Relaxed structures from a DFT study of these cases:
- HfCl4 adsorbed on a full inhibitor layer of butanethiol (bound by BuSH → C4H9S* + ½ H2; 5.9 per nm²) on bare Mo(110)
- the reaction [C4H9S]* + HfCl4 → Cl* + [C4H9S]HfCl3 at a full inhibitor layer of butanethiol (bound by BuSH → C4H9S* + ½ H2; 5.9 per nm²) on bare Mo(110)
- the reaction HfCl4 → HfCl3* + Cl* at a full inhibitor layer of butanethiol (bound by BuSH → C4H9S* + ½ H2; 5.9 per nm²) on bare Mo(110)
- HfCl4 adsorbed on a full inhibitor layer of butanethiol (bound by BuSH → C4H9S* + ½ H2; 5.9 per nm²), less one molecule per cell, on bare Mo(110)
- the reaction [C4H9S]* + HfCl4 → Cl* + [C4H9S]HfCl3* at a full inhibitor layer of butanethiol (bound by BuSH → C4H9S* + ½ H2; 5.9 per nm²), less one molecule per cell, on bare Mo(110)

They can include metastable forms and reference structures, such as a clean host or a free molecule. Learned potentials proposed many of the starting structures, and made any amorphous part.

A slab (C36Cl4H81HfMo88S9), relaxed in r2SCAN+rVV10 with the first 44 atoms held:
219
Lattice="12.9631 0 0 -6.1003 11.8623 0 0 0 32.5" pbc="T T F"
Mo 6.482 0 6
Mo 9.15 0.539 6
Mo 11.819 1.078 6
Mo 1.525 1.618 6
Mo 4.194 2.157 6
Mo 6.863 2.696 6
Mo 9.532 3.235 6
Mo -0.762 3.774 6
Mo 1.906 4.314 6
Mo 4.575 4.853 6
Mo 7.244 5.392 6
Mo -3.05 5.931 6
Mo -0.381 6.47 6
Mo 2.288 7.01 6
Mo 4.957 7.549 6
Mo 7.625 8.088 6
Mo -2.669 8.627 6
Mo 0 9.166 6
Mo 2.669 9.706 6
Mo 5.338 10.245 6
Mo -4.957 10.784 6
Mo -2.288 11.323 6
Mo 0 0 8.223
Mo 2.669 0.539 8.223
Mo 5.338 1.078 8.223
Mo 8.007 1.618 8.223
Mo 10.676 2.157 8.223
Mo 0.381 2.696 8.223
Mo 3.05 3.235 8.223
Mo 5.719 3.774 8.223
Mo 8.388 4.314 8.223
Mo -1.906 4.853 8.223
Mo 0.763 5.392 8.223
Mo 3.431 5.931 8.223
Mo 6.1 6.47 8.223
Mo 8.769 7.01 8.223
Mo -1.525 7.549 8.223
Mo 1.144 8.088 8.223
Mo 3.813 8.627 8.223
Mo 6.482 9.166 8.223
Mo -3.813 9.706 8.223
Mo -1.144 10.245 8.223
Mo 1.525 10.784 8.223
Mo 4.194 11.323 8.223
Mo 11.795 1.096 10.423
Mo 1.541 1.605 10.441
Mo 6.838 2.72 10.435
Mo 1.886 4.343 10.444
Mo -3.057 5.953 10.438
Mo 7.61 8.097 10.443
Mo -2.659 8.617 10.448
Mo 2.653 9.712 10.426
Mo 5.348 10.225 10.441
Mo -2.304 11.338 10.423
Mo 0.393 11.842 10.433
Mo 9.147 0.538 10.451
Mo 4.182 2.16 10.462
Mo 9.542 3.236 10.478
Mo -0.776 3.776 10.471
Mo 4.564 4.852 10.454
Mo 7.243 5.384 10.459
Mo -0.401 6.475 10.461
Mo 2.29 6.996 10.459
Mo 4.97 7.542 10.467
Mo 0.012 9.163 10.461
Mo -4.948 10.785 10.452
Mo 7.972 1.593 12.548
Mo 6.859 11.855 12.549
Mo 5.336 1.042 12.575
Mo 0.379 2.666 12.574
Mo 3.076 3.205 12.597
Mo 8.379 4.332 12.646
Mo -1.879 4.821 12.637
Mo 6.106 6.472 12.596
Mo 8.808 6.975 12.607
Mo 1.164 8.08 12.589
Mo 3.835 8.604 12.579
Mo -3.778 9.685 12.562
Mo -1.126 10.236 12.568
Mo 4.211 11.279 12.56
Mo 5.759 3.769 12.688
Mo 0.829 5.377 12.667
Mo 3.429 5.918 12.69
Mo -1.511 7.528 12.702
Mo 6.512 9.179 12.729
Mo 1.54 10.788 12.745
Mo 2.634 0.5 12.77
Mo 10.622 2.09 12.759
S 9.16 0.6 14.368
S 3.978 1.9 14.397
S -1.026 3.393 14.399
S 0.188 9.505 14.434
S -4.884 10.946 14.391
S 5.184 7.999 14.47
S -2.828 6.638 14.61
S 7.154 3.796 14.711
S 2.184 5.234 14.704
H 7.348 6.088 15.535
H 2.357 7.492 15.607
H -2.651 8.835 15.626
H 5.142 9.999 15.76
H 0.103 11.398 15.851
H 1.022 0.831 15.961
C 7.071 5.134 15.992
C 2.102 6.52 16.038
C -2.888 7.847 16.03
C 9.013 1.138 16.137
H 8.942 2.224 16.053
H 3.982 3.551 16.062
H -0.938 5.039 16.063
C 5.064 8.953 16.072
C 0.064 10.333 16.098
C -5.05 11.612 16.123
C 3.918 2.466 16.166
C -1.069 3.961 16.16
H 6.028 5.191 16.317
H 1.059 6.553 16.369
H -3.93 7.847 16.36
H 4.044 8.775 16.424
H 8.044 0.766 16.478
H 2.915 2.221 16.524
H 10.878 3.772 16.513
H -0.943 10.103 16.455
H 6.927 11.289 16.465
H 11.103 0.927 16.552
H 5.979 2.063 16.588
H 0.965 3.467 16.589
H -2.978 11.436 16.642
H 7.094 8.755 16.726
H 2.115 10.118 16.685
H 9.028 4.764 16.755
H 4.067 6.161 16.808
H -0.916 7.473 16.779
C 10.145 0.713 17.042
C 5.006 1.942 17.079
C -0.014 3.373 17.071
C 7.999 4.748 17.132
C -1.951 7.414 17.141
C 6.086 8.575 17.119
C 1.118 9.93 17.104
C -3.956 11.211 17.087
H -0.194 2.307 17.235
C 3.031 6.103 17.166
H 4.013 11.494 17.212
H 4.871 0.873 17.271
H 6.022 7.503 17.327
H 1.057 8.855 17.294
H -3.982 10.13 17.253
H 7.792 3.712 17.426
H 2.851 5.048 17.403
H -2.136 6.361 17.38
H 8.115 6.673 18.09
H 2.018 1.167 18.22
H 10.129 2.539 18.169
H 5.131 3.786 18.167
H 0.166 5.186 18.202
H 3.034 7.982 18.217
H -1.948 9.295 18.19
H 5.929 10.436 18.184
H 0.99 11.775 18.198
C 1.985 0.09 18.414
C 10.061 1.464 18.371
C 4.988 2.723 18.395
C -0.011 4.124 18.405
C 7.894 5.636 18.364
C 2.875 6.923 18.439
C -2.099 8.236 18.417
C 5.879 9.366 18.41
C 0.943 10.702 18.411
H 6.858 5.63 18.726
H 9.074 1.305 18.819
H 3.993 2.642 18.848
H 1.84 6.84 18.794
H -3.129 8.147 18.78
H 4.864 9.184 18.78
H -0.064 10.519 18.802
H -5.115 11.75 18.815
H 12.123 1.037 18.895
H 2.024 3.621 18.946
H -1.008 4.067 18.859
H 7.038 2.31 18.974
H 9.867 5.188 19.143
H 2.987 10.499 19.106
H -2.063 11.727 19.084
H 4.867 6.574 19.212
H -0.098 7.908 19.179
H 7.906 9.192 19.156
C 11.138 1.062 19.364
C 6.034 2.275 19.405
C 1.028 3.618 19.395
C 8.827 5.189 19.481
C 3.829 6.481 19.54
C -1.134 7.806 19.513
C 6.883 9.032 19.504
C 1.97 10.353 19.479
C -3.077 11.594 19.468
H 5.856 1.251 19.742
H 0.812 2.596 19.716
H 10.949 0.079 19.802
H 8.589 4.173 19.809
H 3.661 5.435 19.809
H -1.291 6.76 19.789
H 6.8 7.988 19.815
H 1.878 9.311 19.794
H -3.176 10.555 19.789
H 11.207 1.791 20.178
H 6.032 2.918 20.287
H 1.062 4.245 20.288
H 2.918 0.364 20.353
H 8.765 5.845 20.352
H 3.712 7.084 20.444
H -1.253 8.411 20.415
H 6.731 9.658 20.387
H 1.849 10.981 20.364
Cl 8.576 1.612 21.917
Cl -1.608 4.187 21.933
Cl 12.142 0.576 22.862
Hf 10.555 2.257 22.923
Cl 10.104 2.727 25.13

A slab (C36Cl4H81HfMo88S9), relaxed in r2SCAN+rVV10 with the first 44 atoms held:
219
Lattice="12.9631 0 0 -6.1003 11.8623 0 0 0 32.5" pbc="T T F"
Mo 6.482 0 6
Mo 9.15 0.539 6
Mo 11.819 1.078 6
Mo 1.525 1.618 6
Mo 4.194 2.157 6
Mo 6.863 2.696 6
Mo 9.532 3.235 6
Mo -0.762 3.774 6
Mo 1.906 4.314 6
Mo 4.575 4.853 6
Mo 7.244 5.392 6
Mo -3.05 5.931 6
Mo -0.381 6.47 6
Mo 2.288 7.01 6
Mo 4.957 7.549 6
Mo 7.625 8.088 6
Mo -2.669 8.627 6
Mo 0 9.166 6
Mo 2.669 9.706 6
Mo 5.338 10.245 6
Mo -4.957 10.784 6
Mo -2.288 11.323 6
Mo 0 0 8.223
Mo 2.669 0.539 8.223
Mo 5.338 1.078 8.223
Mo 8.007 1.618 8.223
Mo 10.676 2.157 8.223
Mo 0.381 2.696 8.223
Mo 3.05 3.235 8.223
Mo 5.719 3.774 8.223
Mo 8.388 4.314 8.223
Mo -1.906 4.853 8.223
Mo 0.763 5.392 8.223
Mo 3.431 5.931 8.223
Mo 6.1 6.47 8.223
Mo 8.769 7.01 8.223
Mo -1.525 7.549 8.223
Mo 1.144 8.088 8.223
Mo 3.813 8.627 8.223
Mo 6.482 9.166 8.223
Mo -3.813 9.706 8.223
Mo -1.144 10.245 8.223
Mo 1.525 10.784 8.223
Mo 4.194 11.323 8.223
Mo 11.795 1.097 10.422
Mo 1.541 1.605 10.443
Mo 6.839 2.72 10.436
Mo 1.885 4.344 10.443
Mo -3.059 5.955 10.437
Mo 7.61 8.097 10.445
Mo 2.653 9.712 10.426
Mo 5.347 10.226 10.443
Mo -2.305 11.338 10.422
Mo 0.393 11.842 10.433
Mo 9.149 0.54 10.453
Mo 4.183 2.16 10.462
Mo 9.542 3.236 10.475
Mo -0.775 3.777 10.467
Mo 4.565 4.851 10.454
Mo 7.241 5.385 10.46
Mo -0.4 6.475 10.459
Mo 2.289 6.996 10.46
Mo 4.97 7.541 10.468
Mo -2.659 8.617 10.45
Mo 0.012 9.162 10.459
Mo -4.948 10.785 10.453
Mo 7.978 1.591 12.55
Mo 5.338 1.04 12.575
Mo 0.38 2.664 12.571
Mo 3.077 3.204 12.595
Mo 8.381 4.334 12.645
Mo -1.88 4.821 12.624
Mo 6.105 6.47 12.599
Mo 8.807 6.976 12.611
Mo 1.164 8.078 12.588
Mo 3.834 8.602 12.581
Mo -3.78 9.687 12.562
Mo -1.123 10.236 12.566
Mo 4.211 11.28 12.562
Mo 6.857 11.857 12.551
Mo 5.759 3.767 12.692
Mo 0.827 5.373 12.674
Mo 3.429 5.916 12.687
Mo -1.511 7.528 12.705
Mo 6.509 9.178 12.727
Mo 1.538 10.785 12.74
Mo 2.637 0.501 12.771
Mo 10.627 2.095 12.766
S 9.184 0.627 14.373
S 3.984 1.906 14.398
S -1.02 3.418 14.395
S 0.185 9.504 14.434
S -4.879 10.958 14.396
S 5.184 8.007 14.474
S -2.835 6.667 14.625
S 7.157 3.808 14.713
S 2.192 5.242 14.707
H 7.348 6.103 15.531
H 2.353 7.504 15.603
H -2.653 8.875 15.623
H 5.147 10.02 15.747
H 0.111 11.412 15.834
H 1.026 0.856 15.952
C 7.069 5.15 15.989
C 2.1 6.533 16.036
C -2.9 7.89 16.029
C 9.017 1.154 16.142
H 8.93 2.24 16.063
H 3.973 3.556 16.063
H -1.026 5.032 16.093
C 5.062 8.976 16.066
C 0.063 10.35 16.091
C -5.051 11.639 16.122
C 3.916 2.471 16.167
C -1.1 3.946 16.168
H 6.024 5.208 16.309
H 1.055 6.561 16.362
H -3.944 7.901 16.355
H 4.041 8.806 16.416
H -0.947 10.13 16.447
H 8.052 0.765 16.474
H 2.914 2.22 16.522
H 10.856 3.697 16.511
H 6.923 11.322 16.461
H 11.107 0.972 16.573
H 5.979 2.082 16.595
H 0.953 3.514 16.586
H 7.089 8.775 16.73
H 2.11 10.13 16.688
H -2.984 11.462 16.659
H 9.023 4.78 16.761
H 4.064 6.182 16.813
H -0.935 7.499 16.787
C 10.148 0.74 17.054
C 5.006 1.954 17.083
C -0.021 3.394 17.074
C 7.992 4.768 17.134
C -1.971 7.453 17.146
C 6.079 8.599 17.119
C 1.111 9.948 17.104
C -3.965 11.239 17.096
H -0.167 2.323 17.243
C 3.027 6.123 17.168
H 4.031 11.519 17.215
H 4.877 0.884 17.275
H 6.01 7.528 17.33
H 1.045 8.874 17.298
H -3.994 10.159 17.265
H 7.781 3.734 17.435
H 2.849 5.068 17.41
H -2.167 6.401 17.385
H 8.11 6.7 18.077
H 1.998 1.198 18.225
H 10.089 2.556 18.196
H 5.117 3.8 18.171
H 0.132 5.213 18.198
H 3.026 8.008 18.208
H -1.956 9.334 18.194
H 5.926 10.463 18.18
H 0.984 11.798 18.19
C 1.965 0.121 18.421
C 10.042 1.478 18.389
C 4.978 2.736 18.399
C -0.03 4.149 18.405
C 7.884 5.667 18.359
C 2.865 6.95 18.436
C -2.115 8.276 18.421
C 5.869 9.394 18.408
C 0.933 10.726 18.407
H 6.846 5.667 18.716
H 9.057 1.295 18.831
H 3.981 2.65 18.848
H 1.828 6.87 18.785
H -3.146 8.194 18.783
H 4.851 9.218 18.773
H -0.077 10.548 18.794
H -5.137 11.78 18.815
H 12.112 1.091 18.917
H -1.027 4.08 18.857
H 7.028 2.334 18.987
H 2.01 3.67 18.952
H 2.973 10.521 19.111
H -2.087 11.768 19.108
H 9.851 5.214 19.15
H 4.853 6.604 19.222
H -0.116 7.933 19.184
H 7.891 9.216 19.165
C 11.124 1.091 19.383
C 6.023 2.292 19.413
C 1.013 3.659 19.399
C 8.81 5.225 19.484
C 3.812 6.515 19.545
C -1.153 7.838 19.517
C 6.866 9.057 19.507
C 1.955 10.376 19.48
C -3.104 11.629 19.483
H 5.849 1.267 19.748
H 0.807 2.637 19.726
H 10.954 0.102 19.814
H 8.564 4.214 19.823
H 3.641 5.471 19.82
H -1.318 6.792 19.791
H 6.779 8.013 19.816
H 1.861 9.335 19.794
H -3.2 10.589 19.801
H 11.174 1.816 20.201
H 6.013 2.935 20.296
H 1.039 4.292 20.288
H 8.749 5.891 20.348
H 2.88 0.397 20.367
H 3.691 7.124 20.443
H -1.269 8.442 20.419
H 6.71 9.682 20.39
H 1.83 11.005 20.363
Cl 8.566 1.639 21.935
Cl -1.628 4.228 21.933
Cl 12.14 0.623 22.875
Hf 10.547 2.297 22.93
Cl 10.099 2.774 25.136

A slab (C32ClH72Mo88S8), relaxed in r2SCAN+rVV10 with the first 44 atoms held:
201
Lattice="12.9631 0 0 -6.1003 11.8623 0 0 0 32.5" pbc="T T F"
Mo 6.482 0 6
Mo 9.15 0.539 6
Mo 11.819 1.078 6
Mo 1.525 1.618 6
Mo 4.194 2.157 6
Mo 6.863 2.696 6
Mo 9.532 3.235 6
Mo -0.762 3.774 6
Mo 1.906 4.314 6
Mo 4.575 4.853 6
Mo 7.244 5.392 6
Mo -3.05 5.931 6
Mo -0.381 6.47 6
Mo 2.288 7.01 6
Mo 4.957 7.549 6
Mo 7.625 8.088 6
Mo -2.669 8.627 6
Mo 0 9.166 6
Mo 2.669 9.706 6
Mo 5.338 10.245 6
Mo -4.957 10.784 6
Mo -2.288 11.323 6
Mo 0 0 8.223
Mo 2.669 0.539 8.223
Mo 5.338 1.078 8.223
Mo 8.007 1.618 8.223
Mo 10.676 2.157 8.223
Mo 0.381 2.696 8.223
Mo 3.05 3.235 8.223
Mo 5.719 3.774 8.223
Mo 8.388 4.314 8.223
Mo -1.906 4.853 8.223
Mo 0.763 5.392 8.223
Mo 3.431 5.931 8.223
Mo 6.1 6.47 8.223
Mo 8.769 7.01 8.223
Mo -1.525 7.549 8.223
Mo 1.144 8.088 8.223
Mo 3.813 8.627 8.223
Mo 6.482 9.166 8.223
Mo -3.813 9.706 8.223
Mo -1.144 10.245 8.223
Mo 1.525 10.784 8.223
Mo 4.194 11.323 8.223
Mo -0.766 3.796 10.426
Mo 7.226 5.405 10.448
Mo -3.067 5.966 10.409
Mo 2.281 6.983 10.44
Mo 4.973 7.568 10.446
Mo 7.609 8.115 10.417
Mo -2.653 8.611 10.437
Mo -0.015 9.146 10.439
Mo -4.95 10.771 10.431
Mo -2.296 11.338 10.408
Mo 9.153 0.526 10.526
Mo 11.797 1.093 10.451
Mo 1.552 1.611 10.453
Mo 4.212 2.145 10.451
Mo 6.871 2.699 10.474
Mo 9.512 3.23 10.47
Mo 1.895 4.336 10.459
Mo 4.549 4.834 10.468
Mo -0.391 6.474 10.463
Mo 2.686 9.699 10.478
Mo 5.362 10.273 10.478
Mo 0.422 11.849 10.457
Mo 0.461 2.668 12.512
Mo -1.922 4.85 12.526
Mo 2.631 0.51 12.618
Mo 5.303 1.062 12.583
Mo 5.77 3.823 12.629
Mo 8.439 4.343 12.64
Mo 3.533 6.023 12.587
Mo 6.132 6.503 12.579
Mo 8.758 6.984 12.579
Mo 1.176 8.029 12.577
Mo 3.817 8.664 12.601
Mo -3.807 9.722 12.564
Mo -1.197 10.256 12.555
Mo 0.027 0.012 12.695
Mo 10.774 2.194 12.65
Mo 6.416 9.135 12.663
Mo 1.399 10.699 12.688
Mo 7.997 1.634 12.786
Mo 3.105 3.25 12.827
Mo 0.791 5.326 12.755
Mo -1.553 7.562 12.767
Mo 4.122 11.297 12.769
S -0.655 3.875 14.303
S -0.14 9.046 14.332
S 3.888 1.628 14.425
S 2.506 4.978 14.444
S -5.202 10.348 14.429
S 7.259 3.297 14.493
S 2.483 11.724 14.509
Cl 11.481 0.709 14.562
S -2.981 6.529 14.599
H 4.065 7.503 15.477
H 6.486 7.068 15.676
H 1.199 0.409 15.799
H 4.938 5.155 15.777
H -3.049 8.581 15.87
H 8.334 4.795 16.042
H 2.223 9.927 16.018
C -0.743 4.263 16.108
C -3.428 7.58 16.07
H 8.447 7.64 16.081
C -5.201 11.253 16.065
C 4.091 2.032 16.217
H 4.523 3.034 16.214
C 7.792 3.858 16.187
H -0.259 5.239 16.196
C -0.281 9.213 16.177
C 2.497 10.964 16.204
H 9.556 2.643 16.334
H -1.805 4.394 16.324
C 2.845 5.208 16.254
H 4.577 10.508 16.33
H 5.935 0.98 16.409
C 4.477 7.142 16.431
H 6.093 8.6 16.437
H -1.343 9.117 16.4
H 0.014 10.241 16.388
H 6.721 11.274 16.389
C 4.28 5.636 16.513
C 5.942 7.52 16.515
H 3.086 2.079 16.646
H 0.898 2.973 16.63
H 2.131 5.965 16.586
H 1.57 8.185 16.576
H 6.865 4.063 16.73
H 2.593 4.261 16.729
H 0.143 7.206 16.799
H -3.295 10.549 16.766
H 1.703 11.455 16.772
H 8.097 1.856 16.896
C 8.63 2.813 16.898
C 3.825 11.037 16.926
H 4.542 0.07 16.98
H 10.261 0.213 17.011
C 4.989 1.07 16.959
H -0.674 2.313 17.024
C -0.092 3.242 17.017
C 0.543 8.212 16.957
C -4.315 10.68 17.144
H 3.903 7.625 17.23
H -1.799 6.847 17.267
C -2.887 6.944 17.336
H 9.693 5.92 17.393
H 6.396 7.168 17.448
H -4.677 9.693 17.442
H 4.591 5.276 17.504
H 2.199 0.728 18.012
H 3.404 9.374 18.226
H 5.658 2.575 18.339
C 8.943 3.223 18.337
H 9.46 4.187 18.33
C 3.738 10.412 18.317
C -4.312 11.63 18.338
C 5.246 1.56 18.383
C 0.024 3.829 18.423
H 0.616 4.747 18.352
C 0.546 8.564 18.443
H 5.846 9.941 18.497
H 10.736 2.029 18.565
C -3.241 7.672 18.626
H -2.827 8.683 18.593
H 0.993 9.557 18.56
H -5.346 11.834 18.629
H 7.168 0.611 18.68
H 8.635 7.79 18.696
H -0.971 4.14 18.763
H -0.488 8.655 18.794
H 4.29 1.643 18.914
H 8.003 3.388 18.876
H 2.968 10.925 18.904
H 2.318 7.413 18.953
C 9.793 2.206 19.085
C 5.066 10.462 19.058
C 6.191 0.659 19.165
H 9.281 1.246 19.172
H 1.669 2.626 19.161
H -0.296 11.501 19.226
H 5.391 11.496 19.199
H 0.8 6.586 19.292
C 1.294 7.559 19.308
H -2.503 10.894 19.288
C 0.653 2.905 19.452
C -3.538 11.13 19.549
H 0.079 1.982 19.564
H -1.638 6.805 19.805
H 9.789 5.953 19.948
C -2.721 6.944 19.859
H 4.996 9.997 20.044
H -3.989 10.225 19.961
H 10.03 2.549 20.095
H 6.344 1.021 20.183
H 2.583 0.021 20.339
H 1.344 7.888 20.347
H 0.707 3.385 20.431
H -2.941 7.494 20.776

A slab (C32Cl4H72HfMo88S8), relaxed in r2SCAN+rVV10 with the first 44 atoms held:
205
Lattice="12.9631 0 0 -6.1003 11.8623 0 0 0 32.5" pbc="T T F"
Mo 6.482 0 6
Mo 9.15 0.539 6
Mo 11.819 1.078 6
Mo 1.525 1.618 6
Mo 4.194 2.157 6
Mo 6.863 2.696 6
Mo 9.532 3.235 6
Mo -0.762 3.774 6
Mo 1.906 4.314 6
Mo 4.575 4.853 6
Mo 7.244 5.392 6
Mo -3.05 5.931 6
Mo -0.381 6.47 6
Mo 2.288 7.01 6
Mo 4.957 7.549 6
Mo 7.625 8.088 6
Mo -2.669 8.627 6
Mo 0 9.166 6
Mo 2.669 9.706 6
Mo 5.338 10.245 6
Mo -4.957 10.784 6
Mo -2.288 11.323 6
Mo 0 0 8.223
Mo 2.669 0.539 8.223
Mo 5.338 1.078 8.223
Mo 8.007 1.618 8.223
Mo 10.676 2.157 8.223
Mo 0.381 2.696 8.223
Mo 3.05 3.235 8.223
Mo 5.719 3.774 8.223
Mo 8.388 4.314 8.223
Mo -1.906 4.853 8.223
Mo 0.763 5.392 8.223
Mo 3.431 5.931 8.223
Mo 6.1 6.47 8.223
Mo 8.769 7.01 8.223
Mo -1.525 7.549 8.223
Mo 1.144 8.088 8.223
Mo 3.813 8.627 8.223
Mo 6.482 9.166 8.223
Mo -3.813 9.706 8.223
Mo -1.144 10.245 8.223
Mo 1.525 10.784 8.223
Mo 4.194 11.323 8.223
Mo 11.791 1.098 10.426
Mo 1.542 1.593 10.439
Mo 6.838 2.723 10.442
Mo 1.882 4.34 10.436
Mo 7.254 5.378 10.439
Mo -3.06 5.955 10.435
Mo 2.656 9.727 10.437
Mo 5.361 10.224 10.428
Mo -2.305 11.338 10.426
Mo 0.393 11.847 10.441
Mo 9.15 0.544 10.454
Mo 4.186 2.161 10.459
Mo 9.543 3.228 10.461
Mo -0.773 3.771 10.452
Mo 4.55 4.856 10.466
Mo -0.376 6.47 10.477
Mo 2.294 7 10.464
Mo 4.964 7.544 10.458
Mo 7.604 8.092 10.451
Mo -2.657 8.616 10.463
Mo 0.012 9.165 10.469
Mo -4.949 10.778 10.46
Mo 8.002 1.61 12.545
Mo 5.33 1.045 12.57
Mo 0.392 2.645 12.552
Mo 3.076 3.248 12.598
Mo 8.398 4.335 12.642
Mo -1.939 4.815 12.565
Mo 6.137 6.483 12.578
Mo 1.132 8.055 12.622
Mo 3.838 8.655 12.561
Mo -3.795 9.696 12.571
Mo -1.124 10.24 12.582
Mo 4.238 11.284 12.58
Mo 6.854 11.851 12.569
Mo 10.67 2.134 12.724
Mo 5.769 3.747 12.715
Mo 0.793 5.388 12.666
Mo 3.395 5.893 12.68
Mo 8.788 6.98 12.65
Mo -1.54 7.555 12.718
Mo 6.504 9.164 12.702
Mo 2.657 0.519 12.786
Mo 1.543 10.8 12.75
S 9.158 0.538 14.348
S -0.542 3.95 14.332
S 4.67 7.288 14.333
S 4.008 1.982 14.392
S 0.211 9.512 14.434
S -4.867 11.016 14.422
S 7.249 3.697 14.707
S -2.85 6.759 14.682
H 7.314 5.987 15.544
H -2.701 8.988 15.653
H 0.86 0.91 15.971
C 7.131 5.012 16.005
H 0.318 11.329 15.95
H 4.003 3.639 16.072
H 1.72 4.623 16.083
H 0.704 6.051 16.106
C -2.977 8.008 16.051
C 0.144 10.265 16.135
C -5.15 11.694 16.142
C 9.135 0.679 16.195
C 3.908 2.554 16.166
C -0.385 4.2 16.151
C 4.424 7.364 16.157
H 3.364 7.596 16.284
H -4.032 8.04 16.344
H 8.152 1.096 16.434
H 11.215 1.175 16.37
H 10.134 2.564 16.378
H 6.101 4.98 16.371
H 5.029 9.399 16.434
H 6.838 11.304 16.446
H 2.892 2.323 16.497
H -1.326 4.662 16.462
C 0.812 5.045 16.531
H 4.616 6.363 16.55
H 6.357 8.249 16.452
H -0.892 10.141 16.462
H 5.95 2.106 16.609
H -0.32 3.198 16.578
H 3.1 11.518 16.568
C 10.251 1.539 16.747
H 2.135 9.72 16.729
H -3.086 11.587 16.711
H 9.128 4.821 16.753
C 5.324 8.403 16.793
H -1.043 7.564 16.856
C 4.97 1.988 17.086
C 8.104 4.709 17.13
C 1.118 9.695 17.141
C -4.069 11.356 17.142
H 4.815 0.914 17.234
C -2.085 7.561 17.199
H 0.89 8.639 17.325
H -4.075 10.279 17.335
H 7.995 3.657 17.426
H -2.318 6.517 17.443
C 0.94 5.107 18.051
H 8.029 6.645 18.075
H 2.144 6.913 18.081
H 3.084 5.426 18.236
H -2.013 9.453 18.221
H 1.206 11.545 18.23
H 1.925 1.331 18.263
C 10.235 1.509 18.276
H 5.14 3.779 18.259
C 5.265 8.338 18.315
C 4.962 2.711 18.433
H 1.006 4.088 18.448
C 7.888 5.593 18.353
C 1.052 10.483 18.449
C 1.844 0.254 18.456
H 0.025 5.538 18.471
C 2.144 5.91 18.512
C -2.222 8.406 18.459
H 10.318 0.468 18.609
H 9.258 1.859 18.628
H -0.64 1.995 18.607
H -1.715 3.392 18.643
H 5.616 7.355 18.64
H 4.224 8.408 18.643
H 6.845 5.5 18.676
H 7.145 9.354 18.678
H 5.741 10.42 18.691
H 0.825 0.09 18.824
H -3.266 8.378 18.798
C 11.335 2.34 18.921
H 3.964 2.64 18.884
H 0.038 10.405 18.858
H 7.004 2.221 18.964
C 6.095 9.426 18.979
H 3.084 10.192 19.135
H 9.856 5.309 19.223
H -2.232 11.789 19.164
H -0.26 7.951 19.272
C 6.004 2.175 19.404
C 8.805 5.231 19.513
C 2.063 10.03 19.491
C -3.258 11.705 19.53
H 2.136 6.046 19.599
C -1.307 7.947 19.588
H 5.807 1.133 19.663
H 1.955 8.966 19.719
H 8.632 4.202 19.839
H -3.416 10.668 19.833
H -1.549 6.931 19.907
H 11.292 2.278 20.01
H 6.053 9.359 20.068
H 6.022 2.754 20.33
H 2.753 0.47 20.418
H 8.647 5.885 20.373
H 1.947 10.583 20.425
H -1.39 8.596 20.462
Cl 4.934 5.606 21.029
Cl 1.895 3.278 21.111
Hf 2.961 5.073 22.112
Cl 1.553 6.902 22.252
Cl 3.506 4.438 24.255
